Relaxed point defects in Na2Pd3Pt3Si3Ge (Cm)

Each is one defect in a periodic cell, named by the atoms that it adds and removes. Nearby atoms may have rearranged, and its site needn't be the most stable one. Unless it was free, the lattice is the bulk crystal's, which may come from another functional.

One interstitial He atom (GeHeNa2Pd3Pt3Si3), relaxed in r2SCAN with the lattice free:
13
Lattice="0 5.7285 0 5.0744 -14.3213 0.0062 5.0906 -14.3214 -7.0525" pbc="T T T"
Si 8.259 -20.113 -6.925
Ge 7.211 -17.248 -6.906
He 5.155 -14.384 -5.43
Pd 5.147 -11.52 -5.441
Pd 7.711 -21.525 -4.871
Pd 7.711 -18.7 -4.871
Si 6.438 -17.248 -3.363
Na 5.171 -14.384 -3.354
Si 3.914 -5.791 -3.365
Pt 2.631 -7.211 -1.939
Pt 2.631 -4.371 -1.939
Pt 5.141 -11.52 -1.212
Na 5.185 -14.384 -0.372
